Relaxed surfaces of Th2Mn3Al (R-3m)

Miller indices refer to the conventional cell with roughly a = 5.6 Å, c = 13.8 Å. A slab's termination, or an adsorbate's site, needn't be the most stable one. Unless it was free, the lattice is the bulk crystal's, which may come from another functional.

A (10-11) slab (6 Al, 18 Mn and 12 Th atoms, net moment 21.9 μB), relaxed in r2SCAN:
36
Lattice="5.565 0 0 0.1481 9.7146 0 0 0 29.4253" pbc="T T F"
Mn 2.888 3.197 8.073
Th 0.107 4.729 8.43
Th 2.751 0.141 8.533
Mn 1.312 2.435 10.112
Al 2.88 4.914 10.087
Mn 1.532 7.336 10.093
Mn 4.307 7.309 10.077
Al 5.54 0.015 10.162
Mn 4.209 2.401 10.163
Th 2.754 0.045 11.848
Th 0.079 4.943 11.822
Mn 2.858 6.488 12.422
Mn 5.543 1.621 12.459
Th 2.771 3.216 12.948
Th 5.63 8.061 12.994
Mn 1.332 0.824 14.713
Mn 4.115 0.824 14.713
Al 5.542 3.26 14.702
Mn 1.406 5.681 14.713
Mn 4.189 5.681 14.713
Al 2.835 8.102 14.724
Th 2.747 3.3 16.431
Th 5.606 8.145 16.478
Mn 2.686 0.026 16.966
Mn 5.519 4.874 17.004
Th 5.475 1.602 17.577
Th 2.733 6.418 17.603
Al 2.689 1.632 19.263
Mn 1.28 4.026 19.332
Mn 4.071 4.053 19.348
Al 5.497 6.447 19.338
Mn 1.501 8.927 19.313
Mn 4.168 8.961 19.262
Th 5.478 1.506 20.892
Th 2.706 6.632 20.995
Mn 5.489 8.165 21.352

A (10-11) slab (3 Al, 9 Mn and 6 Th atoms, net moment 9.4 μB), relaxed in r2SCAN with the first 6 atoms held:
18
Lattice="5.5614 0 0 -2.8512 4.8604 0 0 0 27.6676" pbc="T T F"
Mn -0.071 1.565 12.412
Al 2.71 1.565 12.412
Mn 1.285 3.995 12.412
Th -1.539 4.018 14.169
Mn 1.285 2.347 14.713
Th 4.108 0.675 15.256
Al -0.015 0.025 7.908
Mn 2.78 0.037 7.907
Mn -1.413 2.445 7.89
Th 1.343 2.43 9.513
Mn 4.148 0.791 10.137
Th -1.465 3.968 10.657
Mn 1.283 0.73 17.027
Al -0.144 3.119 17.024
Mn 2.628 3.133 17.019
Th 3.989 0.679 18.794
Mn -1.595 3.917 19.234
Th 1.218 2.264 19.786

A (11-23) slab (10 Al, 30 Mn and 20 Th atoms, net moment 33.7 μB), relaxed in r2SCAN:
60
Lattice="9.7219 0 0 3.2114 10.8028 0 0 0 27.4639" pbc="T T F"
Mn 4.092 6.202 8.079
Th 9.008 4.631 8.715
Th 10.627 9.98 8.725
Al 5.044 1.438 9.114
Mn 9.713 1.487 9.096
Mn 5.749 4.142 9.117
Mn 11.417 6.831 9.075
Al 6.57 6.872 9.057
Th 2.44 3.581 9.245
Th 4.104 9.173 9.249
Mn 7.413 9.582 9.153
Mn 9.015 7.551 10.141
Mn 7.403 2.182 10.185
Th 2.503 0.68 11.045
Th 4.107 6.062 11.088
Mn 9 0.177 11.337
Mn 10.621 5.582 11.312
Al 11.468 8.334 11.334
Mn 4.922 2.902 11.374
Al 9.836 2.957 11.361
Mn 6.533 8.312 11.358
Th 7.439 5.159 11.664
Th 9.044 10.544 11.696
Mn 2.553 3.639 12.51
Mn 4.154 9.05 12.52
Th 7.383 2.096 13.418
Th 8.988 7.522 13.408
Mn 4.179 1.667 13.732
Al 4.998 4.357 13.74
Mn 9.838 4.377 13.736
Mn 5.785 7.068 13.732
Al 6.572 9.779 13.724
Mn 11.454 9.759 13.728
Th 0.976 1.238 14.046
Th 2.582 6.614 14.056
Mn 7.416 5.087 14.944
Mn 9.016 10.497 14.954
Th 2.526 3.592 15.768
Th 4.131 8.978 15.8
Mn 3.436 0.432 16.09
Al 8.244 0.377 16.103
Mn 9.08 3.157 16.127
Mn 5.037 5.824 16.106
Al 9.824 5.803 16.129
Mn 10.671 8.555 16.152
Th 5.855 2.654 16.419
Th 7.462 8.075 16.376
Mn 0.955 1.151 17.279
Mn 2.555 6.585 17.323
Th 7.466 4.964 18.214
Th 9.13 10.555 18.219
Mn 4.156 4.554 18.311
Mn 5.821 9.994 18.347
Mn 8.367 1.847 18.368
Al 3.314 1.896 18.35
Al 5 7.264 18.407
Mn 9.874 7.306 18.389
Th 10.665 4.157 18.739
Th 12.284 9.506 18.749
Mn 7.478 7.935 19.385

A (01-15) slab (10 Al, 30 Mn and 20 Th atoms, net moment 33.2 μB), relaxed in r2SCAN:
60
Lattice="5.565 0 0 -0.2366 18.6995 0 0 0 27.5734" pbc="T T F"
Mn 2.814 3.374 8.103
Th 0.046 7.69 8.729
Th 2.704 17.03 8.729
Mn 1.506 1.223 9.083
Mn 4.318 1.236 9.109
Al 2.846 5.963 9.097
Mn 1.341 10.595 9.13
Mn 4.105 10.558 9.088
Al -0.056 15.354 9.112
Th 0.061 4.251 9.31
Th 2.734 13.633 9.29
Mn 2.84 8.466 10.204
Mn -0.05 17.824 10.221
Th 0.003 12.774 11.117
Th 2.902 3.418 11.157
Al 0.146 1.715 11.423
Mn 1.471 6.374 11.388
Mn 4.319 6.4 11.358
Al 2.799 11.096 11.417
Mn 1.414 15.728 11.35
Mn 4.124 15.719 11.384
Th 0.018 9.318 11.679
Th 2.691 18.661 11.671
Mn 0.132 4.253 12.577
Mn 2.803 13.613 12.55
Th 2.892 8.538 13.519
Th 0.001 17.878 13.539
Mn 1.586 2.131 13.791
Mn 4.368 2.129 13.799
Al 0.126 6.814 13.787
Mn 1.449 11.499 13.774
Mn 4.231 11.497 13.783
Al 2.79 16.164 13.787
Th 0.014 14.45 14.034
Th 2.925 5.09 14.054
Mn 3.013 0.015 15.023
Mn 0.12 9.375 14.996
Th 0.234 4.311 15.894
Th 2.889 13.666 15.902
Al 3.018 2.532 16.156
Mn 1.497 7.229 16.215
Mn 4.346 7.254 16.185
Al 0.106 11.913 16.151
Mn 1.457 16.608 16.189
Mn 4.166 16.6 16.223
Th 2.915 10.21 16.416
Th 0.249 0.854 16.457
Mn 2.977 5.162 17.37
Mn 0.065 14.504 17.352
Th 0.191 9.377 18.263
Th 2.846 18.694 18.284
Mn 4.476 3.033 18.444
Mn 1.712 3.07 18.485
Al 2.971 7.665 18.477
Mn 1.499 12.392 18.464
Mn 4.311 12.405 18.491
Al 0.071 16.974 18.461
Th 0.206 5.938 18.844
Th 2.876 15.298 18.844
Mn 3.003 10.254 19.471

A (11-20) slab (8 Al, 24 Mn and 16 Th atoms, net moment 26.7 μB), relaxed in r2SCAN:
48
Lattice="9.7158 0 0 3.2128 9.2046 0 0 0 26.7473" pbc="T T F"
Mn 7.275 0.081 8.08
Mn 8.936 4.612 8.093
Th 8.111 7.539 9.146
Th 4.812 1.778 9.225
Th 1.567 2.83 9.181
Th 11.285 6.371 9.193
Mn 8.105 2.281 9.316
Al 6.469 4.61 9.266
Al 12.922 9.19 9.291
Mn 4.866 6.916 9.359
Mn 2.429 0 10.544
Mn 4.01 4.559 10.593
Mn 8.877 4.622 10.646
Mn 10.461 9.17 10.67
Mn 3.173 2.269 11.893
Al 11.285 4.549 11.928
Al 8.025 9.158 11.931
Th 9.633 1.717 12.034
Th 6.484 2.799 11.983
Th 6.428 6.277 12.015
Mn 9.65 6.858 11.952
Th 3.198 7.381 11.98
Mn 3.982 4.524 13.341
Mn 5.564 9.133 13.323
Mn 8.843 4.544 13.424
Mn 10.426 9.153 13.406
Th 1.562 2.755 14.714
Th 7.98 7.4 14.732
Th 4.711 1.674 14.765
Al 6.383 4.519 14.816
Th 11.21 6.296 14.767
Mn 4.757 6.819 14.795
Al 12.839 9.128 14.819
Mn 8.021 2.204 14.854
Mn 3.947 4.507 16.077
Mn 5.531 9.055 16.101
Mn 8.766 4.472 16.204
Mn 10.397 9.118 16.155
Mn 3.09 2.191 17.432
Mn 9.542 6.761 17.389
Th 6.383 2.695 17.522
Al 11.202 4.487 17.456
Al 7.938 9.067 17.481
Th 9.628 1.643 17.566
Th 6.297 6.138 17.602
Th 3.123 7.306 17.555
Mn 3.92 4.391 18.667
Mn 5.471 9.064 18.655

A (21-31) slab (12 Al, 36 Mn and 24 Th atoms, net moment 40.1 μB), relaxed in r2SCAN:
72
Lattice="5.635 0 0 -0.0648 24.331 0 0 0 26.507" pbc="T T F"
Mn 4.195 5.677 8.079
Th 4.285 10.756 8.234
Th 1.405 22.892 8.21
Al -0.003 7.843 8.83
Al 2.716 19.983 8.829
Mn -0.043 20.064 8.825
Mn 1.358 1.646 8.91
Mn 2.871 7.894 8.875
Mn 4.161 13.868 8.914
Th 1.358 4.841 9.384
Th 4.134 16.992 9.358
Th 4.181 2.909 9.731
Mn 1.412 9.985 9.7
Th 1.323 14.969 9.689
Mn 4.155 22.118 9.673
Mn -0.02 12.131 10.527
Mn 1.361 18.193 10.461
Mn 2.734 24.258 10.523
Al 5.537 24.314 10.544
Mn 4.238 6.127 10.626
Al 2.787 12.17 10.561
Th 4.188 9.316 11.314
Th 1.302 21.455 11.279
Mn 1.407 2.234 11.443
Mn 4.181 14.378 11.456
Th 4.216 19.479 11.634
Th 1.467 7.355 11.689
Mn 2.772 16.541 12.22
Al -0.031 16.561 12.215
Mn 0.002 4.435 12.307
Al 2.822 4.43 12.286
Mn 1.404 10.524 12.403
Mn 4.16 22.681 12.385
Th 4.211 1.528 12.986
Th 1.356 13.691 12.989
Mn 1.364 18.793 13.191
Mn 4.228 6.694 13.316
Th 4.236 11.796 13.518
Th 1.381 23.959 13.521
Mn 1.432 2.806 14.122
Mn 4.188 14.963 14.104
Mn -0.045 21.052 14.2
Al 2.77 21.057 14.221
Al -0.012 8.926 14.292
Mn 2.82 8.946 14.287
Th 4.125 18.132 14.818
Th 1.376 6.008 14.873
Mn 1.411 11.109 15.051
Mn 4.185 23.253 15.064
Th 4.29 4.032 15.228
Th 1.404 16.171 15.193
Al 2.805 13.317 15.946
Mn 1.354 19.36 15.881
Al 0.055 1.173 15.963
Mn 2.858 1.23 15.984
Mn 4.231 7.294 16.046
Mn -0.023 13.357 15.98
Mn 1.437 3.369 16.834
Th 4.269 10.518 16.819
Mn 4.18 15.502 16.807
Th 1.411 22.578 16.776
Th 1.458 8.495 17.149
Th 4.234 20.647 17.123
Mn 1.431 11.619 17.593
Mn 2.721 17.593 17.632
Mn 4.234 23.841 17.597
Mn 0 5.423 17.682
Al 2.876 5.504 17.678
Al -0.04 17.644 17.677
Th 4.187 2.595 18.297
Th 1.307 14.731 18.274
Mn 1.397 19.81 18.428

A (0001) slab (6 Al, 18 Mn and 12 Th atoms, net moment 19.5 μB), relaxed in r2SCAN:
36
Lattice="5.6603 0 0 0 9.5831 0 0 0 29.379" pbc="T T F"
Al 0 0.019 7.988
Th 2.83 8.084 8.43
Th 0 3.091 8.506
Mn 1.416 0.822 10.11
Mn 4.244 0.822 10.11
Mn 2.83 3.209 10.118
Mn 1.43 5.602 10.13
Mn 4.23 5.602 10.13
Mn 0 7.926 10.052
Th 0 3.21 11.755
Th 2.83 7.974 11.751
Al 2.83 1.638 12.415
Al 0 6.437 12.407
Th 0 0.081 13.019
Th 2.83 4.879 13.037
Mn 2.83 0.064 14.678
Mn 1.415 2.469 14.689
Mn 4.245 2.469 14.689
Mn 0 4.874 14.701
Mn 1.415 7.26 14.689
Mn 4.245 7.26 14.689
Th 0 0.059 16.342
Th 2.83 4.857 16.36
Al 0 3.3 16.964
Al 2.83 8.084 16.972
Th 2.83 1.728 17.624
Th 0 6.547 17.628
Mn 1.4 8.919 19.249
Mn 4.261 8.919 19.249
Mn 0 1.728 19.261
Mn 1.414 4.116 19.269
Mn 4.247 4.116 19.269
Mn 2.83 6.595 19.327
Th 2.83 1.847 20.873
Th 0 6.437 20.949
Al 2.83 4.919 21.391

A (10-14) slab (8 Al, 24 Mn and 16 Th atoms, net moment 25 μB), relaxed in r2SCAN:
48
Lattice="9.5939 0 0 -3.3354 9.2036 0 0 0 26.8899" pbc="T T F"
Al -0.005 0.065 8.043
Mn 7.903 4.597 8.008
Th 2.356 1.816 9.23
Th 5.656 2.799 9.169
Th 5.518 6.351 9.201
Th -0.932 7.5 9.175
Mn 8.758 2.282 9.334
Mn 0.698 4.628 9.322
Mn 3.919 9.183 9.337
Mn 2.287 6.899 9.367
Al 4.783 0.02 10.619
Mn 3.15 4.558 10.629
Al 7.879 4.619 10.685
Mn -3.274 9.17 10.69
Mn 3.969 2.27 11.967
Th 0.754 2.833 12.001
Mn 5.515 4.583 11.992
Th 0.676 6.345 12.049
Mn 7.097 6.881 12.022
Th 3.906 7.407 12.001
Mn -0.933 9.174 11.994
Th 7.162 1.742 12.111
Al 3.125 4.567 13.426
Mn 1.479 9.172 13.436
Mn 7.917 4.574 13.454
Al -3.323 9.18 13.464
Th 5.569 2.801 14.779
Th -0.874 7.401 14.841
Th 2.383 1.71 14.888
Mn 8.762 2.273 14.923
Mn 0.735 4.572 14.896
Th 5.49 6.339 14.889
Mn 2.299 6.865 14.868
Mn 3.881 9.163 14.898
Mn 3.077 4.577 16.2
Al 1.517 9.127 16.205
Al 7.948 4.523 16.271
Mn 6.246 9.188 16.261
Mn 7.109 6.848 17.522
Mn 3.973 2.26 17.556
Mn 5.477 4.563 17.553
Mn -0.896 9.118 17.568
Th 7.075 1.743 17.721
Th 0.782 2.727 17.66
Th 0.734 6.246 17.715
Th 3.877 7.395 17.689
Al 3.142 4.477 18.847
Mn 1.493 9.149 18.882

A (01-12) slab (6 Al, 18 Mn and 12 Th atoms, net moment 18.7 μB), relaxed in r2SCAN with the first 14 atoms held:
36
Lattice="7.9042 0 0 0.0993 7.9347 0 0 0 27.5201" pbc="T T F"
Th 6.897 3.152 11.777
Th 2.995 7.119 11.777
Mn 5.804 0.176 12.786
Mn 3.853 2.16 12.786
Mn 1.902 4.144 12.786
Mn 7.855 6.127 12.786
Th 0.809 1.169 13.795
Th 4.81 5.136 13.795
Al 3.803 0.212 14.769
Mn 5.804 2.195 14.769
Al 7.805 4.179 14.769
Mn 1.902 6.163 14.769
Th 2.895 3.222 15.743
Th 6.897 7.189 15.743
Th 2.907 3.094 7.97
Mn 2.01 0.179 8.923
Mn 0.056 2.146 8.935
Mn 5.803 3.938 8.915
Mn 3.928 5.952 8.897
Th 4.916 1.039 9.709
Th 0.89 5.106 9.757
Al 7.821 0.138 10.813
Mn 1.946 2.162 10.816
Al 3.843 4.051 10.82
Mn 5.894 6.085 10.83
Mn 1.802 0.242 16.732
Mn 7.697 2.259 16.719
Mn 5.866 4.146 16.761
Mn 3.89 6.176 16.755
Th 4.666 1.174 17.788
Th 0.926 5.318 17.807
Al 7.677 0.388 18.626
Mn 1.669 2.409 18.562
Al 3.888 4.205 18.612
Mn 5.908 6.146 18.595
Th 6.702 3.326 19.598

A (02-21) slab (10 Al, 30 Mn and 20 Th atoms, net moment 33.2 μB), relaxed in r2SCAN:
60
Lattice="9.7158 0 0 3.128 10.6813 0 0 0 27.6062" pbc="T T F"
Al 3.16 10.676 8.092
Th 6.43 3.869 8.746
Th 7.981 9.22 8.756
Mn 2.409 0.745 9.106
Mn 3.29 3.357 9.129
Mn 4.041 6.045 9.131
Mn 4.763 8.739 9.126
Mn 7.384 0.669 9.162
Th 9.697 2.962 9.249
Mn 8.811 6.032 9.158
Th 11.184 8.213 9.278
Al 4.875 1.394 10.185
Al 6.405 6.763 10.211
Th 1.589 5.25 11.098
Th 3.107 10.577 11.195
Mn 9.532 10.06 11.348
Mn 2.352 2.144 11.431
Mn 7.235 2.125 11.379
Mn 7.969 4.725 11.386
Mn 3.901 7.466 11.434
Mn 8.785 7.468 11.406
Th 4.755 4.325 11.738
Th 6.316 9.681 11.711
Al 9.638 2.831 12.563
Al 11.177 8.15 12.573
Th 4.83 1.32 13.515
Th 6.391 6.665 13.525
Mn 1.541 0.86 13.803
Mn 7.181 3.522 13.804
Mn 2.323 3.55 13.795
Mn 3.105 6.2 13.803
Mn 3.887 8.85 13.811
Mn 8.745 8.878 13.802
Th 7.967 0.399 14.091
Th 9.535 5.736 14.081
Al 4.749 4.251 15.033
Al 6.288 9.569 15.043
Th 9.609 2.719 15.895
Th 11.171 8.075 15.869
Mn 2.309 4.935 16.172
Mn 7.141 4.932 16.2
Mn 7.957 7.675 16.22
Mn 3.858 10.256 16.175
Mn 8.691 10.275 16.227
Mn 6.394 2.341 16.258
Th 3.103 1.824 16.411
Th 4.62 7.151 16.508
Al 7.923 0.326 17.421
Al 9.52 5.637 17.395
Th 4.742 4.188 18.328
Mn 5.413 1.05 18.444
Mn 7.115 6.368 18.448
Th 6.229 9.439 18.357
Mn 0.673 0.974 18.5
Mn 1.446 3.662 18.481
Mn 2.169 6.355 18.475
Mn 2.92 9.043 18.477
Th 7.945 3.181 18.85
Th 9.496 8.531 18.861
Al 3.049 1.725 19.515

A (20-25) slab (12 Al, 36 Mn and 24 Th atoms, net moment 40 μB), relaxed in r2SCAN:
72
Lattice="11.1299 0 0 -2.5382 12.2194 0 0 0 26.5955" pbc="T T F"
Al 8.553 12.055 8.031
Th 8.538 6.936 8.247
Th 2.994 6.913 8.256
Mn 4.347 9.844 8.843
Mn -1.215 9.879 8.82
Mn 2.821 3.851 8.892
Mn 8.347 3.887 8.883
Mn 1.621 9.787 8.892
Mn 7.185 9.86 8.853
Th 2.76 0.608 9.412
Th 8.319 0.625 9.395
Th 0.015 2.631 9.643
Th 5.592 2.725 9.746
Al 0.175 7.662 9.717
Al 5.762 7.674 9.728
Mn 3.047 11.599 10.539
Mn 1.493 5.451 10.573
Mn 4.336 5.47 10.569
Mn 7.062 5.475 10.579
Mn 9.89 5.49 10.559
Mn 8.603 11.607 10.627
Th 2.962 8.278 11.315
Th 8.519 8.301 11.312
Al 2.857 3.187 11.464
Al 8.429 3.187 11.458
Th 0.27 10.338 11.683
Th 5.826 10.344 11.688
Mn 1.434 0.999 12.346
Mn 4.234 0.987 12.304
Mn 6.989 1.005 12.314
Mn 9.817 0.993 12.309
Mn 0.172 7.083 12.445
Mn 5.742 7.08 12.449
Th 5.675 3.85 13.091
Th 0.114 3.856 13.067
Al 3.05 10.949 13.283
Al 8.613 10.931 13.313
Th 2.957 5.804 13.528
Th 8.526 5.81 13.505
Mn 8.459 2.58 14.146
Mn 2.899 2.577 14.15
Mn 1.637 8.66 14.249
Mn -1.163 8.672 14.292
Mn 4.384 8.667 14.287
Mn 7.212 8.655 14.282
Th 0.263 11.541 14.913
Th 5.836 11.536 14.907
Al 0.214 6.472 15.132
Al 5.772 6.473 15.138
Th 0.109 1.382 15.28
Th 5.682 1.359 15.283
Mn 1.578 4.209 16.023
Mn 4.311 4.17 16.036
Mn 7.139 4.185 16.017
Mn 9.865 4.19 16.027
Mn 3.06 10.272 15.968
Mn 8.616 10.281 16.057
Th 8.609 6.935 16.85
Al 2.896 1.998 16.879
Al 8.439 1.986 16.868
Th 3.056 7.029 16.953
Th 5.882 9.035 17.2
Th 0.311 9.052 17.183
Mn 0.25 5.809 17.704
Mn 5.854 5.772 17.712
Mn 4.477 12.019 17.742
Mn -1.089 12.092 17.704
Mn 1.748 12 17.775
Mn 7.316 12.036 17.753
Th 0.077 2.746 18.339
Th 5.663 2.724 18.348
Al 3.11 9.825 18.565

A (11-26) slab (12 Al, 36 Mn and 24 Th atoms, net moment 41.7 μB), relaxed in r2SCAN with the first 28 atoms held:
72
Lattice="9.7492 0 0 -3.4214 14.4866 0 0 0 26.1888" pbc="T T F"
Mn 0.608 6.068 11.333
Mn 5.483 6.068 11.333
Mn -1.102 13.311 11.333
Mn 3.772 13.311 11.333
Th 7.954 3.944 11.75
Th 1.369 11.187 11.75
Al 1.436 3.523 12.214
Mn 7.893 7.145 12.214
Al 4.6 10.766 12.214
Mn 1.307 14.388 12.214
Th 4.668 3.102 12.677
Th -1.918 10.345 12.677
Mn 2.264 0.978 13.094
Mn 7.139 0.978 13.094
Mn 0.553 8.221 13.094
Mn 5.428 8.221 13.094
Th 3.024 6.097 13.511
Th 6.188 13.34 13.511
Mn -0.201 2.054 13.975
Al 6.256 5.676 13.975
Mn 2.963 9.298 13.975
Al -0.329 12.919 13.975
Th -0.262 5.255 14.439
Th 2.902 12.499 14.439
Mn 2.209 3.131 14.856
Mn 7.084 3.131 14.856
Mn 0.498 10.374 14.856
Mn 5.373 10.374 14.856
Mn -0.854 8.962 7.962
Mn 3.795 8.869 8.07
Th 1.419 6.707 8.302
Th 4.639 13.858 8.416
Al 4.652 6.408 8.807
Al -1.944 13.595 8.819
Mn 8.1 2.753 8.852
Mn 1.413 9.987 8.866
Th 7.964 6.12 9.1
Th 1.329 13.229 9.161
Mn 5.548 3.945 9.647
Mn -1.057 11.138 9.625
Mn 3.785 11.148 9.584
Mn 0.609 3.996 9.671
Th 3.066 1.788 9.934
Th 6.299 9.034 9.934
Al 6.323 1.298 10.415
Mn 3.029 4.984 10.449
Al -0.223 8.531 10.526
Mn 6.213 12.243 10.509
Th -0.135 0.954 10.92
Th 3.035 8.183 10.946
Th 4.657 1.016 15.243
Th -1.922 8.245 15.268
Al 7.915 0.668 15.663
Mn 4.663 4.215 15.74
Mn -1.942 11.443 15.68
Al 1.369 7.901 15.774
Th 1.393 0.165 16.255
Th 4.626 7.411 16.255
Mn 7.083 5.203 16.518
Mn 2.144 5.254 16.542
Mn 0.485 12.537 16.605
Mn 5.328 12.547 16.564
Th 2.942 10.456 17.028
Th -0.272 3.079 17.088
Mn -0.408 6.446 17.337
Mn 2.858 13.698 17.323
Al 3.04 2.791 17.382
Al 6.215 10.09 17.37
Th -0.369 9.827 17.773
Th 6.273 2.492 17.887
Mn 3.897 0.33 18.119
Mn 8.546 0.237 18.227

A (10-17) slab (12 Al, 36 Mn and 24 Th atoms, net moment 39.2 μB), relaxed in r2SCAN:
72
Lattice="11.1299 0 0 -2.5161 12.2389 0 0 0 26.578" pbc="T T F"
Mn 8.386 2.658 7.961
Th 2.97 7.817 8.231
Th 8.502 7.781 8.234
Mn 1.468 4.935 8.836
Mn 7.067 4.873 8.829
Mn 4.248 4.925 8.877
Mn 9.826 4.891 8.856
Al 2.988 10.917 8.895
Al 8.573 10.905 8.892
Th 0.042 1.912 9.328
Th 5.608 1.908 9.385
Mn 0.161 7.095 9.717
Mn 5.736 7.088 9.723
Th 0.223 12.122 9.829
Th 5.799 12.177 9.76
Al 2.832 3.167 10.531
Mn -1.151 9.307 10.535
Mn 4.412 9.31 10.544
Al 8.415 3.16 10.605
Mn 1.597 9.331 10.572
Mn 7.164 9.324 10.553
Th 8.53 6.444 11.244
Th 2.955 6.461 11.255
Mn 3.041 11.616 11.458
Mn 8.616 11.615 11.464
Th 5.643 4.441 11.698
Th 0.082 4.462 11.736
Mn 1.447 1.581 12.307
Mn 4.223 1.595 12.31
Mn 7.002 1.585 12.324
Mn 9.803 1.574 12.31
Al 0.169 7.728 12.423
Al 5.739 7.718 12.42
Th 0.268 10.94 12.994
Th 5.831 10.939 12.973
Mn 2.863 3.858 13.28
Mn 8.437 3.863 13.298
Th 2.953 9.02 13.605
Th 8.516 9.02 13.584
Al 5.561 0.002 14.158
Al -2.515 12.231 14.155
Mn 1.497 6.146 14.268
Mn 4.298 6.135 14.254
Mn 7.077 6.125 14.268
Mn 9.853 6.139 14.271
Th 0.089 3.259 14.842
Th 5.657 3.279 14.88
Mn 0.168 8.345 15.114
Mn 5.743 8.343 15.12
Th 2.77 1.276 15.334
Th 8.345 1.259 15.323
Al 2.885 4.56 15.973
Al 8.468 4.554 16.047
Mn 1.62 10.635 16.025
Mn 4.372 10.649 16.034
Mn 7.187 10.628 16.006
Mn -1.195 10.652 16.043
Th 8.561 7.838 16.749
Th 2.985 7.782 16.818
Mn 0.009 0.625 16.861
Mn 5.564 0.632 16.855
Th 0.128 5.809 17.25
Th 5.692 5.813 17.193
Mn 1.474 2.829 17.722
Mn 4.233 2.848 17.749
Mn 7.052 2.795 17.701
Mn 9.832 2.786 17.742
Al 5.796 9.042 17.683
Al 0.211 9.054 17.686
Th 5.814 12.142 18.347
Th 0.282 12.178 18.344
Mn 2.914 5.063 18.617
